Relaxed crystal structures

NiCu6Al8 (Pm-3m), relaxed in r2SCAN:
{"group": "Pm-3m", "cell": {"a": 5.843}, "sites": [["Ni", "1a", 0, 0, 0], ["Cu", "3d", 0.5, 0, 0], ["Cu", "3c", 0, 0.5, 0.5], ["Al", "8g", 0.2526, 0.2526, 0.2526]]}

NiCu6Zn8 (Pm-3m), relaxed in r2SCAN:
{"group": "Pm-3m", "cell": {"a": 5.779}, "sites": [["Ni", "1a", 0, 0, 0], ["Cu", "3d", 0.5, 0, 0], ["Cu", "3c", 0, 0.5, 0.5], ["Zn", "8g", 0.2543, 0.2543, 0.2543]]}

NiCu6Zn8 (P-3m1), relaxed in r2SCAN:
{"group": "P-3m1", "cell": {"a": 4.122, "c": 12.644}, "sites": [["Ni", "1a", 0, 0, 0], ["Zn", "2d", "1/3", "2/3", 0.065], ["Cu", "2d", "1/3", "2/3", 0.8697], ["Zn", "2c", 0, 0, 0.1969], ["Cu", "2d", "1/3", "2/3", 0.2653], ["Zn", "2d", "1/3", "2/3", 0.6708], ["Cu", "2c", 0, 0, 0.399], ["Zn", "2d", "1/3", "2/3", 0.4634]]}

CoCu6Ga8 (Pm-3m), relaxed in r2SCAN:
{"group": "Pm-3m", "cell": {"a": 5.877}, "sites": [["Co", "1a", 0, 0, 0], ["Cu", "3d", 0.5, 0, 0], ["Cu", "3c", 0, 0.5, 0.5], ["Ga", "8g", 0.2517, 0.2517, 0.2517]]}

Cu7Ga8 (Pm-3m), relaxed in r2SCAN:
{"group": "Pm-3m", "cell": {"a": 5.938}, "sites": [["Cu", "1a", 0, 0, 0], ["Cu", "3d", 0.5, 0, 0], ["Cu", "3c", 0, 0.5, 0.5], ["Ga", "8g", 0.2578, 0.2578, 0.2578]]}

CoNi8Cu6 (P-3m1), relaxed in r2SCAN:
{"group": "P-3m1", "cell": {"a": 2.482, "c": 30.565}, "sites": [["Co", "1a", 0, 0, 0], ["Ni", "2d", "1/3", "2/3", 0.0657], ["Ni", "2d", "1/3", "2/3", 0.8684], ["Ni", "2c", 0, 0, 0.1968], ["Ni", "2d", "1/3", "2/3", 0.2617], ["Cu", "2d", "1/3", "2/3", 0.671], ["Cu", "2c", 0, 0, 0.3974], ["Cu", "2d", "1/3", "2/3", 0.4659]]}

Ni8Cu6Zn (P-3m1), relaxed in r2SCAN:
{"group": "P-3m1", "cell": {"a": 2.5, "c": 30.527}, "sites": [["Zn", "1a", 0, 0, 0], ["Ni", "2d", "1/3", "2/3", 0.0678], ["Ni", "2d", "1/3", "2/3", 0.867], ["Ni", "2c", 0, 0, 0.1979], ["Ni", "2d", "1/3", "2/3", 0.2625], ["Cu", "2d", "1/3", "2/3", 0.6704], ["Cu", "2c", 0, 0, 0.3978], ["Cu", "2d", "1/3", "2/3", 0.466]]}

FeNi8Cu6 (P-3m1), relaxed in r2SCAN:
{"group": "P-3m1", "cell": {"a": 2.491, "c": 30.586}, "sites": [["Fe", "1a", 0, 0, 0], ["Ni", "2d", "1/3", "2/3", 0.0668], ["Ni", "2d", "1/3", "2/3", 0.8672], ["Ni", "2c", 0, 0, 0.1978], ["Ni", "2d", "1/3", "2/3", 0.2624], ["Cu", "2d", "1/3", "2/3", 0.6705], ["Cu", "2c", 0, 0, 0.3977], ["Cu", "2d", "1/3", "2/3", 0.4659]]}

Co8NiCu6 (P-3m1), relaxed in r2SCAN:
{"group": "P-3m1", "cell": {"a": 2.492, "c": 30.734}, "sites": [["Ni", "1a", 0, 0, 0], ["Co", "2d", "1/3", "2/3", 0.0658], ["Co", "2d", "1/3", "2/3", 0.8691], ["Co", "2c", 0, 0, 0.197], ["Co", "2d", "1/3", "2/3", 0.2616], ["Cu", "2d", "1/3", "2/3", 0.67], ["Cu", "2c", 0, 0, 0.3979], ["Cu", "2d", "1/3", "2/3", 0.466]]}

CoNi8Cu6 (P-3m1), relaxed in r2SCAN:
{"group": "P-3m1", "cell": {"a": 2.483, "c": 61.109}, "sites": [["Ni", "2d", "1/3", "2/3", 0.0163], ["Ni", "2c", 0, 0, 0.0489], ["Ni", "2d", "1/3", "2/3", 0.9181], ["Co", "2d", "1/3", "2/3", 0.1147], ["Ni", "2c", 0, 0, 0.1476], ["Ni", "2d", "1/3", "2/3", 0.8195], ["Ni", "2d", "1/3", "2/3", 0.2132], ["Ni", "2c", 0, 0, 0.2458], ["Ni", "2d", "1/3", "2/3", 0.7217], ["Cu", "2d", "1/3", "2/3", 0.3119], ["Cu", "2c", 0, 0, 0.3461], ["Cu", "2d", "1/3", "2/3", 0.6197], ["Cu", "2d", "1/3", "2/3", 0.4145], ["Cu", "2c", 0, 0, 0.4487], ["Cu", "2d", "1/3", "2/3", 0.5171]]}

CoNi8Cu6 (I4/m), relaxed in r2SCAN:
{"group": "I4/m", "cell": {"a": 5.592, "c": 10.439}, "sites": [["Co", "2a", 0, 0, 0], ["Cu", "4e", 0, 0, 0.3337], ["Cu", "8h", 0.1984, 0.4007, 0], ["Ni", "16i", 0.2014, 0.4021, 0.3314]]}

Co8NiCu6 (P3m1), relaxed in r2SCAN:
{"group": "P3m1", "cell": {"a": 2.495, "c": 30.71}, "sites": [["Ni", "1a", 0, 0, 0], ["Co", "1b", "1/3", "2/3", 0.065], ["Co", "1c", "2/3", "1/3", 0.1305], ["Co", "1a", 0, 0, 0.1963], ["Co", "1b", "1/3", "2/3", 0.2622], ["Co", "1c", "2/3", "1/3", 0.3281], ["Co", "1a", 0, 0, 0.3939], ["Co", "1b", "1/3", "2/3", 0.4599], ["Co", "1c", "2/3", "1/3", 0.5248], ["Cu", "1a", 0, 0, 0.593], ["Cu", "1b", "1/3", "2/3", 0.661], ["Cu", "1c", "2/3", "1/3", 0.7291], ["Cu", "1a", 0, 0, 0.7971], ["Cu", "1b", "1/3", "2/3", 0.8651], ["Cu", "1c", "2/3", "1/3", 0.9329]]}

Co8NiCu6 (P-3m1), relaxed in r2SCAN:
{"group": "P-3m1", "cell": {"a": 2.496, "c": 61.37}, "sites": [["Co", "2d", "1/3", "2/3", 0.0165], ["Co", "2c", 0, 0, 0.0494], ["Co", "2d", "1/3", "2/3", 0.9176], ["Co", "2d", "1/3", "2/3", 0.1154], ["Co", "2c", 0, 0, 0.1483], ["Co", "2d", "1/3", "2/3", 0.8187], ["Co", "2d", "1/3", "2/3", 0.2142], ["Co", "2c", 0, 0, 0.247], ["Ni", "2d", "1/3", "2/3", 0.7205], ["Cu", "2d", "1/3", "2/3", 0.313], ["Cu", "2c", 0, 0, 0.347], ["Cu", "2d", "1/3", "2/3", 0.619], ["Cu", "2d", "1/3", "2/3", 0.415], ["Cu", "2c", 0, 0, 0.449], ["Cu", "2d", "1/3", "2/3", 0.517]]}
